Relaxed structures: Cd3Au on amorphous Al2O3

The learned potential PET-MAD made the oxide and the electrode by melting and quenching. DFT then relaxed the atoms toward forces of 0.1 eV/Å.

A periodic stack of oxide and electrode (Al58Au15Cd44O87), relaxed in r2SCAN:
204
Lattice="10.5 0 0 0 10.5 0 0 0 27.5115" pbc="T T T"
O 7.693 8.843 0.063
Al 10.041 3.768 0.376
O 7.067 6.123 0.64
O 1.971 6.434 0.568
Al 0.316 6.786 0.691
O 1.335 3.651 1.03
O 4.426 2.101 1.119
O 9.206 2.323 1.126
O 4.203 4.989 1.16
O 6.638 3.654 1.312
O 9.95 5.354 1.325
O 2.561 9.934 1.282
Al 5.012 0.3 1.39
O 6.792 0.626 1.397
Al 10.047 0.802 1.567
Al 7.519 2.2 1.661
Al 7.334 9.409 1.744
Al 2.904 5.928 1.926
O 0.274 8.162 1.899
O 5.587 8.997 1.883
Al 4.98 3.565 1.962
O 0.986 1.434 2.246
Al 7.09 6.283 2.409
Al 1.906 8.717 2.357
O 7.91 7.883 2.622
O 8.922 10.226 2.615
O 3.164 7.55 2.668
Al 2.538 0.729 2.796
Al 1.493 3.276 2.761
O 4.294 0.379 3.042
Al 9.67 5.075 3.065
O 7.951 4.987 3.239
Al 4.809 8.016 3.158
Al 9.529 8.213 3.23
O 2.255 5.013 3.305
O 5.576 6.429 3.289
O 7.728 2.26 3.393
O 2.765 2.358 3.568
O 10.467 3.625 3.602
O 5.473 3.746 3.655
O 1.698 9.866 3.711
O 9.986 6.567 3.822
Al 8.227 0.752 4.143
Al 7.302 3.753 4.418
Al 5.038 0.119 4.638
Al 5.002 5.126 4.734
O 4.783 8.87 4.691
O 6.762 0.177 4.785
O 9.861 0.96 4.822
O 9.991 8.715 4.889
Al 2.461 5.488 5.125
Al 0.534 10.119 5.068
Al 10.184 2.718 5.166
Al 2.955 2.528 5.331
O 3.933 6.499 5.311
O 3.6 4.14 5.523
Al 10.185 6.986 5.548
O 8.597 3.287 5.58
O 6.521 4.958 5.598
O 3.841 0.984 5.712
O 1.289 2.765 5.838
O 1.172 6.241 5.918
Al 4.611 7.892 6.179
O 8.854 6.56 6.538
O 1.365 10.225 6.535
Al 7.207 6.068 6.804
O 6.157 7.464 6.865
Al 3.006 10.493 7.065
O 3.852 8.985 7.28
Cd 8.555 2.527 7.943
Cd 6.839 9.393 7.96
Cd 0.911 3.389 8.223
Cd 0.26 0.551 8.485
Cd 9.484 5.402 8.484
Cd 5.725 1.643 8.713
Cd 3.791 4.028 9.008
Au 2.868 1.451 9.083
Cd 6.731 4.454 9.151
Cd 1.641 5.986 9.673
Cd 3.451 9.28 9.815
Au 8.869 9.664 9.776
Cd 7.556 7.329 10.614
Au 6.111 10.018 10.637
Cd 4.87 5.978 10.777
Cd 7.486 2.098 11.127
Au 9.613 5.562 11.216
Cd 1.678 2.95 11.288
Cd 0.229 8.211 11.313
Cd 4.155 1.3 11.646
Cd 10.205 0.649 11.747
Au 2.848 7.475 11.816
Cd 7.114 4.681 12.291
Au 9.672 3.222 12.595
Cd 5.483 8.168 12.745
Au 8.288 9.219 12.682
Cd 4.112 4.094 12.901
Cd 1.196 5.434 13.125
Cd 2.099 9.861 13.179
Au 6.278 0.636 13.293
Cd 8.413 6.722 13.959
Au 3.148 1.784 14.316
Cd 8.547 1.498 14.597
Au 5.813 5.666 14.583
Cd 3.23 7.153 14.572
Cd 10.348 8.776 14.664
Cd 0.54 2.807 15.015
Cd 5.789 2.77 15.009
Cd 7.272 9.355 15.274
Cd 4.391 9.959 15.34
Au 2.71 4.432 15.422
Cd 8.393 4.351 15.624
Au 0.075 6.117 15.69
Cd 1.6 0.159 16.025
Cd 5.429 7.58 16.628
Au 9.45 10.449 16.82
Cd 4.684 4.706 17.261
Cd 2.25 6.764 17.313
Au 6.871 2.975 17.632
Cd 8.388 7.959 17.66
Cd 9.658 2.533 17.93
Cd 1.873 3.859 18.02
Cd 6.945 0.208 18.056
Cd 4.385 1.632 18.137
Cd 9.9 5.496 18.361
Cd 3.106 9.2 18.506
Cd 7.002 5.654 18.566
Au 1.73 1.198 18.74
Cd 0.062 9.526 19.219
O 2.498 4.171 20.262
O 3.817 8.903 20.687
Al 1.658 2.721 20.883
Al 8.841 4.628 20.85
O 7.169 5.321 20.888
O 6.888 10.411 20.983
O 8.329 2.851 21.176
Al 2.533 5.584 21.224
O 9.508 8.558 21.163
Al 5.315 9.501 21.306
O 0.146 3.724 21.353
O 1.671 7.197 21.37
O 6.344 7.979 21.358
Al 7.863 8.948 21.51
O 0.614 1.286 21.619
Al 7.216 1.567 21.713
O 4.191 5.944 21.737
Al 5.937 6.249 21.651
Al 10.497 7.403 22.034
Al 9.746 2.263 22.145
O 9.669 5.839 22.086
Al 2.922 8.357 22.099
O 5.811 2.146 22.444
O 2.805 2.133 22.461
O 8.618 0.937 22.74
O 4.739 10.058 22.825
Al 1.7 0.814 22.888
O 1.964 5.087 22.913
O 1.864 9.553 22.859
Al 0.232 4.69 23.031
Al 4.351 2.463 23.272
O 7.802 8.898 23.305
O 6.302 6.216 23.461
O 3.448 7.518 23.591
O 10.181 3.109 23.656
Al 3.474 5.668 23.652
O 4.572 4.176 23.788
O 0.162 7.741 23.856
Al 8.458 10.381 24.121
Al 6.737 7.787 24.151
O 7.55 3.573 24.442
Al 6.176 4.669 24.365
Al 5.26 10.409 24.414
O 0.946 0.584 24.503
Al 1.047 9.235 24.453
O 10.005 5.298 24.705
O 6.909 0.411 24.805
O 4.441 1.472 24.838
O 5.423 8.677 24.965
Al 9.366 3.651 25.149
Al 9.6 6.928 25.109
O 9.606 9.554 25.192
Al 7.31 2.032 25.325
O 3.318 5.99 25.421
Al 3.824 7.756 25.398
O 9.016 1.685 25.504
O 7.781 7.223 25.486
O 2.432 9.006 25.771
Al 0.184 1.216 26.009
O 5.882 5.045 26.085
O 0.375 3.108 26.331
O 6.337 2.53 26.638
O 3.573 3.53 26.555
Al 4.638 2.022 26.667
O 1.919 1.235 26.812
O 8.676 4.191 26.79
Al 4.217 5.361 26.806
O 10.102 7.515 26.765
O 4.837 7.235 26.921
Al 9.284 9.121 26.856
Al 6.636 7.41 26.996
O 4.496 0.184 27.117
Al 2.017 2.983 27.069
Al 2.785 10.225 27.06
Al 7.018 4.432 27.291
O 10.153 0.029 27.492

A periodic stack of oxide and electrode (Al58Au15Cd44O87), relaxed in r2SCAN:
204
Lattice="10.5 0 0 0 10.5 0 0 0 28.2219" pbc="T T T"
Al 3.028 6.065 0.23
O 6.39 3.489 0.378
Al 0.583 0.656 0.501
O 9.167 4.72 0.51
O 3.676 4.288 0.56
O 6.439 5.97 0.558
O 4.231 1.462 0.699
Al 5.996 1.81 0.653
Al 3.762 10.221 0.827
O 1.939 9.988 0.879
Al 3.041 2.735 1.02
O 1.309 6.094 0.999
Al 1.302 8.03 1.086
Al 7.49 4.684 1.175
Al 5.882 7.626 1.189
O 10.001 8.304 1.324
O 4.196 6.839 1.531
Al 10.346 5.409 1.643
O 5.163 9.494 1.655
O 10.414 1.304 1.989
O 6.456 1.432 2.292
O 9.166 6.329 2.579
O 8.306 9.857 2.609
O 2.536 2.517 2.714
O 6.857 7.753 2.655
O 2.086 7.918 2.718
Al 6.517 10.165 2.739
O 0.44 4.226 2.786
O 7.612 4.209 2.851
Al 8.721 8.097 2.861
Al 0.767 2.515 2.984
Al 3.475 6.729 3.176
Al 9.459 0.537 3.432
Al 6.874 2.752 3.612
O 2.886 5.142 3.742
Al 8.287 5.585 3.976
O 8.148 1.566 4.13
O 5.116 3.06 4.098
Al 1.249 8.465 4.144
Al 3.293 3.337 4.214
O 10.356 9.545 4.25
O 0.168 1.638 4.358
Al 1.031 5.074 4.374
O 6.134 9.634 4.36
O 4.44 7.483 4.516
Al 6.361 7.73 4.483
O 8.408 7.559 4.603
O 6.601 5.901 4.687
O 9.711 4.998 4.893
O 1.106 6.847 4.906
O 2.416 9.361 5.083
O 1.645 3.558 5.181
O 7.258 3.4 5.478
O 3.58 1.855 5.58
Al 8.148 1.829 5.938
Al 0.625 2.267 5.931
Al 5.251 2.539 5.877
Al 3.608 8.257 5.903
Al 2.916 0.307 6.064
Al 6.569 4.916 6.145
Al 10.303 9.946 6.123
Al 6.099 9.976 6.108
O 6.371 1.215 6.334
O 8.841 0.266 6.382
Al 8.376 7.571 6.437
O 6.742 8.307 6.377
O 1.186 0.637 6.545
O 4.354 9.768 6.53
O 9.609 2.889 6.645
Al 9.516 4.682 6.629
O 5.138 4.084 6.729
Al 0.975 7.002 6.742
O 10.104 8.24 6.732
O 8.064 5.761 6.867
O 2.611 7.481 7.081
O 0.392 5.484 7.315
Cd 4.346 4.408 8.842
Cd 3.657 7.138 9.337
Cd 2.357 2.023 9.38
Cd 1.499 4.775 9.413
Cd 6.589 6.13 9.459
Cd 8.336 0.303 9.713
Cd 5.157 1.26 9.77
Cd 6.057 8.978 9.786
Au 8.724 8.021 9.882
Cd 3.056 9.837 10.335
Cd 7.201 3.359 10.378
Cd 10.251 2.388 10.667
Cd 9.363 5.42 10.681
Cd 0.957 7.54 10.712
Au 4.536 3.417 11.438
Au 4.455 8.122 12.073
Cd 2.788 5.718 12.242
Cd 9.802 9.557 12.215
Au 8.124 1.363 12.336
Cd 5.837 5.703 12.419
Au 4.453 0.624 12.536
Au 0.428 4.162 12.746
Au 8.177 4.241 13.019
Cd 8.296 7.104 13.121
Cd 2.662 2.679 13.294
Au 0.645 7.399 13.531
Cd 6.624 9.75 13.642
Cd 6.04 2.679 13.819
Cd 0.075 1.334 13.872
Cd 2.593 9.444 13.878
Cd 4.416 6.849 14.742
Cd 1.706 5.137 15.078
Cd 4.41 0.86 15.374
Cd 9.509 9.244 15.381
Au 7.075 4.968 15.555
Au 7.086 7.843 15.648
Cd 9.406 3.378 15.749
Au 4.27 4.17 15.738
Cd 9.592 6.265 15.976
Cd 1.715 7.762 16.171
Cd 2.169 2.517 16.317
Au 7.081 0.043 16.497
Au 10.439 0.961 16.727
Au 4.721 8.809 16.796
Cd 6.213 2.635 16.861
Cd 2.472 10.351 17.307
Cd 5.494 6.135 17.612
Cd 2.958 4.752 18.236
Au 8.471 2.073 18.277
Cd 8.113 7.683 18.288
Cd 8.224 4.814 18.643
Cd 0.122 9.418 18.647
Cd 0.348 6.461 18.816
Cd 3.062 7.603 18.751
Cd 0.433 3.301 18.936
Cd 5.015 10.257 19.22
Cd 3.235 2.03 19.382
Cd 7.826 10.161 19.644
Cd 6.21 2.392 19.843
O 3.805 8.526 20.895
O 1.379 10.358 21.102
O 0.211 2.531 21.218
Al 0.825 6.614 21.437
Al 0.051 0.847 21.638
O 6.601 6.678 21.555
O 9.274 10.122 21.551
Al 5.032 7.559 21.725
Al 2.473 9.27 21.826
O 6.256 3.258 21.923
O 1.641 5.116 21.91
O 4.398 5.857 22.037
O 9.673 7.057 22.174
Al 0.852 3.574 22.448
Al 5.916 4.926 22.443
O 1.849 7.702 22.545
Al 7.957 6.752 22.643
Al 9.533 8.816 22.643
Al 3.202 4.798 22.813
O 2.52 3.121 23.024
O 5.31 8.871 23.001
O 7.196 0.676 23.161
Al 6.134 2.175 23.344
O 7.988 8.351 23.444
O 2.649 10.161 23.438
O 10.335 1.176 23.497
O 7.267 5.433 23.606
O 10.398 4.217 23.724
O 4.829 4.048 23.812
Al 6.801 9.567 23.808
O 4.686 1.237 24.013
O 0.034 9.182 24.026
Al 8.622 1.337 24.097
Al 2.265 7.224 24.213
Al 4.269 9.785 24.183
Al 1.121 0.126 24.428
Al 3.338 2.328 24.359
O 7.527 2.771 24.435
O 3.037 5.679 24.376
Al 7.419 4.432 25.063
Al 0.048 5.181 25.098
O 0.738 6.832 25.085
O 3.38 8.348 25.065
O 1.899 1.545 25.237
O 5.825 9.647 25.305
O 8.514 0.238 25.442
Al 4.28 4.862 25.439
Al 10.493 8.396 25.614
O 3.404 3.342 25.889
O 8.899 4.987 25.865
O 6 4.612 26.119
O 1.278 9.601 26.089
Al 1.825 2.8 26.494
O 0.733 4.204 26.501
Al 2.798 8.852 26.651
O 9.363 7.939 26.767
Al 8.462 0.916 27.018
O 4.084 5.862 26.991
Al 5.994 9.717 27.048
O 9.18 2.419 27.19
Al 9.578 4.033 27.183
O 4.206 9.678 27.396
O 6.734 0.773 27.619
Al 5.358 4.835 27.831
O 2.347 7.714 27.871
O 9.568 10.435 28.023
O 6.992 8.626 28.127
O 1.658 2.115 28.164
Al 8.893 8.759 28.171

A periodic stack of oxide and electrode (Al58Au15Cd44O87), relaxed in r2SCAN:
204
Lattice="10.5 0 0 0 10.5 0 0 0 27.9097" pbc="T T T"
O 4.923 2.399 0.091
O 4.279 5.348 0.228
O 0.037 7.399 0.16
O 6.268 10.406 0.247
O 7.075 4.148 0.322
Al 6.165 8.702 0.412
Al 5.4 4.036 0.604
O 0.694 1.683 0.66
Al 0.886 3.454 0.826
O 7.851 8.171 0.814
Al 6.002 1.312 1.14
Al 2.708 5.301 1.051
O 0.78 9.596 1.244
O 4.689 8.35 1.263
Al 8.233 3.623 1.485
O 2.47 3.657 1.71
O 9.975 3.999 1.73
O 7.666 1.893 1.789
O 1.977 6.609 1.944
Al 0.618 7.868 1.917
Al 1.041 0.621 2.078
O 5.092 4.002 2.381
O 4.976 1.401 2.589
O 6.407 6.86 2.644
O 9.574 7.03 2.608
Al 7.961 7.82 2.646
O 2.563 1.053 2.79
Al 3.597 2.767 2.796
O 7.941 4.653 2.88
Al 4.85 7.727 2.85
Al 8.385 0.782 2.964
O 10.158 0.801 3.136
Al 6.262 5.138 3.122
O 7.798 9.614 3.053
Al 9.631 5.341 3.305
Al 4.007 0.244 3.498
O 4.016 6.354 3.592
Al 2.209 6.551 3.755
O 1.281 8.16 3.755
O 4.546 9.119 3.944
O 0.793 5.422 4.061
O 3.008 3.317 4.45
O 7.818 7.675 4.629
O 8.245 1.089 4.729
O 6.2 5.168 4.856
Al 7.871 9.416 4.883
Al 10.154 0.764 4.96
O 3.955 0.929 5.087
O 9.042 5.277 5.122
O 0.023 2.465 5.281
Al 0.601 8.771 5.302
O 9.555 9.597 5.303
Al 4.379 5.943 5.475
O 1.274 10.446 5.532
O 2.605 6.232 5.554
Al 7.506 6.269 5.593
Al 1.605 3.172 5.657
O 5.843 2.473 5.774
Al 4.125 2.681 5.773
Al 5.009 9.062 5.793
O 6.513 10.045 5.801
Al 0.89 5.945 5.858
Al 9.494 3.792 6.032
O 5.299 7.354 5.972
Al 7.162 1.376 6.194
Al 2.779 0.41 6.313
Al 6.417 4.071 6.425
O 4.507 4.401 6.495
O 0.409 7.486 6.457
O 8.016 3.086 6.55
O 0.641 4.386 6.606
O 2.618 2.173 6.738
O 3.738 9.587 6.897
O 7.167 5.541 7.142
Cd 5.935 6.713 8.651
Cd 0.831 7.8 8.805
Cd 6.995 1.05 8.921
Cd 3.585 4.705 8.869
Cd 4.798 9.408 9.039
Cd 9.803 0.25 9.087
Au 7.548 8.851 9.353
Cd 1.255 2.668 9.627
Cd 4.347 1.983 10.048
Cd 2.18 10.16 10.123
Cd 8.895 2.938 10.376
Au 1.387 5.384 10.368
Cd 5.93 4.399 10.579
Cd 3.698 7.157 10.718
Cd 7.912 6.398 10.893
Au 9.718 8.489 10.978
Au 6.622 1.9 11.811
Cd 4.731 10.254 11.986
Au 2.489 1.596 12.1
Au 9.747 4.817 12.281
Cd 7.852 10.059 12.457
Cd 0.937 6.981 12.641
Cd 0.782 9.986 12.68
Cd 5.981 7.761 12.787
Cd 1.952 4.119 13.01
Au 4.457 5.418 13.029
Cd 7.11 4.409 13.283
Au 3.27 8.227 13.26
Cd 9.231 2.268 13.366
Cd 4.564 2.709 13.677
Cd 8.635 7.424 13.756
Cd 1.506 1.572 14.84
Au 9.541 10.382 14.823
Au 2.558 6.077 15.102
Cd 6.947 1.625 15.174
Cd 10.114 5.378 15.209
Cd 1.574 9.117 15.375
Cd 6.769 9.123 15.5
Cd 5.602 6.079 15.598
Cd 4.241 0.588 15.662
Au 7.524 4.3 16.069
Au 9.764 2.729 16.182
Au 4.162 8.318 16.155
Cd 9.554 7.974 16.412
Cd 1.937 3.848 16.568
Cd 8.439 0.39 17.471
Cd 1.608 6.862 17.594
Cd 6.474 2.679 18.129
Cd 2.756 9.823 18.097
Cd 0.877 1.61 18.176
Au 3.683 2.016 18.191
Cd 5.629 10.429 18.39
Cd 6.995 5.523 18.605
Cd 9.535 4.016 18.725
Cd 4.846 7.332 18.653
Cd 0.029 9.383 18.82
Cd 3.669 4.672 18.863
Cd 7.63 8.485 19.117
Au 9.763 6.725 19.249
O 3.996 7.744 20.822
O 5.64 10.343 20.929
O 2.467 5.05 21.044
O 9.24 3.149 21.074
Al 2.797 6.682 21.479
O 1.213 2.305 21.621
O 6.372 2.759 21.588
O 1.226 7.542 21.605
Al 4.455 9.245 21.563
O 2.845 10.134 21.632
Al 7.834 3.84 21.707
Al 9.086 6.829 21.687
O 0.057 0.008 21.845
Al 6.562 0.974 21.847
O 7.699 5.647 21.763
Al 1.305 9.261 21.891
Al 9.992 1.855 21.996
O 8.282 0.883 22.142
O 3.6 2.582 22.074
Al 2.154 3.732 22.055
O 8.465 8.371 22.198
Al 2.486 1.224 22.253
Al 5.029 3.425 22.533
O 5.069 5.141 22.547
Al 9.055 9.885 22.644
Al 6.619 5.57 23.167
O 4.821 8.799 23.242
O 9.958 6.381 23.294
O 2.859 6.755 23.306
O 5.869 0.785 23.48
O 7.556 3.992 23.568
Al 1.116 7.159 23.58
O 1.149 8.924 23.647
O 10.118 2.509 23.754
O 1.949 0.967 23.925
O 2.089 3.883 23.875
Al 4.313 7.267 24.169
O 6.225 6.823 24.312
O 4.999 3.287 24.387
O 9.445 10.174 24.361
Al 5.239 9.907 24.609
Al 8.751 3.191 24.657
Al 0.738 10.277 24.727
Al 5.991 1.907 24.832
Al 1.268 2.425 24.773
Al 3.506 4.139 24.978
Al 9.651 6.066 25.042
O 6.919 9.48 25.317
O 7.713 1.819 25.38
O 4.036 5.798 25.441
O 0.824 6.576 25.352
O 4.1 8.649 25.525
O 9.345 4.485 25.619
Al 6.995 7.727 25.579
Al 8.337 0.1 25.659
O 4.887 0.843 25.709
O 0.467 1.282 25.918
O 8.662 7.332 25.974
O 2.81 2.861 26.052
O 1.169 9.369 26.226
Al 2.833 9.11 26.718
Al 3.764 1.567 26.859
Al 1.192 6.574 27.045
Al 4.355 6.685 26.957
O 5.948 7.468 26.985
O 9.263 10.027 27.099
O 2.753 7.401 27.319
Al 0.609 0.217 27.378
O 2.856 0.212 27.469
Al 9.134 8.275 27.507
O 1.417 4.935 27.753

A periodic stack of oxide and electrode (Al58Au15Cd44O87), relaxed in r2SCAN:
204
Lattice="10.5 0 0 0 10.5 0 0 0 28.8876" pbc="T T T"
O 8.286 9.692 0.025
Al 4.011 1.405 0.214
O 4.896 2.944 0.23
O 5.98 7.641 0.345
Al 9.555 5.405 0.371
Al 2.347 5.667 0.405
O 5.38 0.07 0.53
Al 4.742 8.929 0.618
Al 6.543 3.316 0.748
O 8.957 3.716 0.693
Al 10.133 9.748 0.682
Al 7.099 0.122 0.921
O 0.704 5.173 0.866
O 8.489 6.575 0.925
O 1.505 9.753 0.891
O 10.131 0.966 1
O 7.447 1.822 0.955
O 2.535 7.276 1.136
Al 1.509 1.007 1.487
Al 6.899 6.54 1.487
O 6.093 4.909 1.602
Al 9.182 2.243 1.783
O 3.353 1.408 2.015
O 2.856 4.701 1.976
O 9.814 8.826 2.132
O 4.308 9.004 2.349
Al 1.141 4.359 2.444
O 0.639 2.646 2.462
Al 4.514 4.867 2.525
O 7.116 9.819 2.566
Al 3.179 7.664 2.725
O 7.183 7.229 3.127
Al 8.357 8.605 3.111
O 4.517 6.521 3.178
O 1.136 0.27 3.274
O 8.394 2.124 3.321
Al 0.501 9.143 3.441
Al 5.511 9.802 3.448
Al 3.99 2.067 3.516
O 4.87 3.644 3.735
O 0.342 4.976 3.798
O 1.83 8.001 3.787
O 5.438 1.024 3.892
Al 0.959 1.816 4.084
Al 5.836 7.054 4.315
Al 7.196 1.575 4.435
O 2.539 2.614 4.449
O 9.527 8.757 4.467
O 5.544 8.692 4.782
O 2.687 5.794 5.294
O 6.159 5.689 5.362
O 7.788 0.306 5.484
O 0.02 1.571 5.482
Al 5.506 4.019 5.462
Al 10.476 5.112 5.471
Al 1.886 7.306 5.523
O 6.846 2.882 5.597
Al 2.641 4.092 5.658
O 8.852 4.751 6.001
O 0.203 6.817 5.972
Al 9.509 8.133 6.136
Al 9.276 0.63 6.316
O 1.009 3.905 6.348
O 4.135 3.729 6.442
O 2.12 8.746 6.407
O 7.944 7.504 6.495
Al 7.519 5.85 6.582
Al 8.032 3.377 6.869
Cd 6.195 9.51 6.978
O 9.999 9.623 6.976
Al 0.512 2.418 7.262
O 9.151 2.128 7.403
O 1.441 0.974 7.583
Al 1.291 9.727 7.568
O 7.058 4.582 7.703
Cd 5.576 1.315 8.838
Cd 3.9 3.741 8.853
Cd 4.421 8.17 8.928
Cd 2.63 1.17 9.589
Au 1.208 3.6 9.576
Cd 7.133 9.484 9.747
Cd 9.728 8.125 9.867
Au 1.869 8.951 9.903
Cd 6.552 4.018 10.017
Cd 9.484 5.134 10.244
Au 4.528 5.889 10.639
Cd 1.74 6.236 10.574
Cd 7.171 6.745 11.034
Au 4.633 10.428 11.192
Au 9.132 10.394 11.514
Cd 10.209 2.451 11.61
Cd 6.867 1.672 11.73
Cd 3.619 8.026 12.156
Cd 3.427 2.238 12.347
Cd 0.799 8.894 12.573
Cd 6.86 9.192 12.797
Cd 8.167 4.554 13.026
Cd 0.49 4.867 13.075
Cd 3.366 5.024 13.146
Au 5.687 3.405 13.647
Cd 5.903 6.43 13.724
Cd 9.573 0.983 14.001
Cd 4.319 10.313 13.98
Cd 9.006 7.569 14.062
Au 6.812 0.965 14.581
Cd 1.752 6.976 14.732
Cd 2.041 1.34 14.784
Au 0.475 9.406 15.353
Au 9.505 5.356 15.72
Cd 1.436 4.058 15.896
Cd 7.766 3.197 15.966
Au 4.393 6.915 16.021
Cd 4.491 4.064 16.086
Cd 5.902 9.273 16.23
Cd 8.57 0.109 16.624
Cd 7.143 6.512 16.632
Cd 3.048 9.307 16.605
Au 2.818 2.149 17.336
Au 1.874 6.491 17.482
Cd 9.892 7.756 17.47
Cd 0.803 0.265 17.872
Au 6.288 4.208 18.214
Cd 10.483 4.762 18.481
Au 7.501 8.751 18.496
Cd 8.568 2.691 18.908
Cd 4.154 5.896 18.88
Au 3.381 0.183 19.236
Cd 6.317 0.658 19.484
Cd 4.343 2.808 19.622
Cd 2.103 8.232 19.602
Cd 7.116 6.339 19.808
Cd 9.252 10.468 19.825
Cd 5.024 8.517 19.909
O 8.99 5.835 20.993
Al 10.048 4.354 21.248
O 0.695 8.264 21.617
O 0.585 2.877 21.752
O 3.731 3.741 21.755
Al 10.032 6.98 21.754
O 9.268 0.456 22.13
O 0.683 5.572 22.091
Al 2.311 2.748 22.323
O 6.52 5.664 22.392
O 8.769 3.542 22.459
O 2.422 1.044 22.578
Al 9.78 2.036 22.634
Al 4.922 4.742 22.601
O 8.712 7.908 22.755
Al 1.473 8.577 23.129
Al 2.079 5.545 23.198
O 3.868 6.09 23.195
Al 9.129 9.61 23.209
Al 7.534 4.435 23.304
Al 7.274 7.01 23.326
O 3.154 9.059 23.288
Al 3.518 0.386 23.71
O 5.98 3.668 23.727
O 2.095 3.851 23.761
Al 4.125 7.717 24.032
O 5.968 8.005 23.985
O 0.239 9.475 24.042
O 1.611 7.023 24.09
O 9.827 1.948 24.421
O 3.916 2.021 24.438
O 7.884 10.063 24.401
O 8.03 5.779 24.481
O 4.698 10.185 24.869
Al 6.318 9.519 24.993
Al 5.518 2.501 25.054
Al 3.008 3.486 25.297
O 0.008 4.939 25.438
Al 8.576 1.094 25.547
O 6.915 1.646 25.57
Al 0.062 3.141 25.583
O 2.72 5.265 25.737
Al 1.22 6.294 25.779
O 3.733 7.841 25.763
Al 0.333 9.285 25.799
O 10.343 7.503 25.89
Al 9.084 6.158 25.976
O 1.671 2.55 26.125
O 4.606 3.506 26.21
O 1.823 10.044 26.38
O 9.395 10.16 26.41
Al 4.08 9.554 26.576
O 9.289 2.497 26.712
O 5.934 9.054 26.707
O 5.418 6.063 26.942
Al 3.611 6.369 26.852
O 7.994 7.445 26.866
Al 2.208 1.145 27.111
O 3.932 0.756 27.304
Al 6.32 7.464 27.41
O 9.209 5.2 27.524
Al 8.9 8.82 27.51
O 1.893 6.816 27.555
Al 5.089 4.291 27.692
Al 8.531 3.59 27.797
O 6.84 3.918 27.975
O 0.017 8.602 28.229
O 3.602 8.764 28.191
O 3.661 5.176 28.297
Al 1.851 8.377 28.651
O 2.156 1.659 28.789
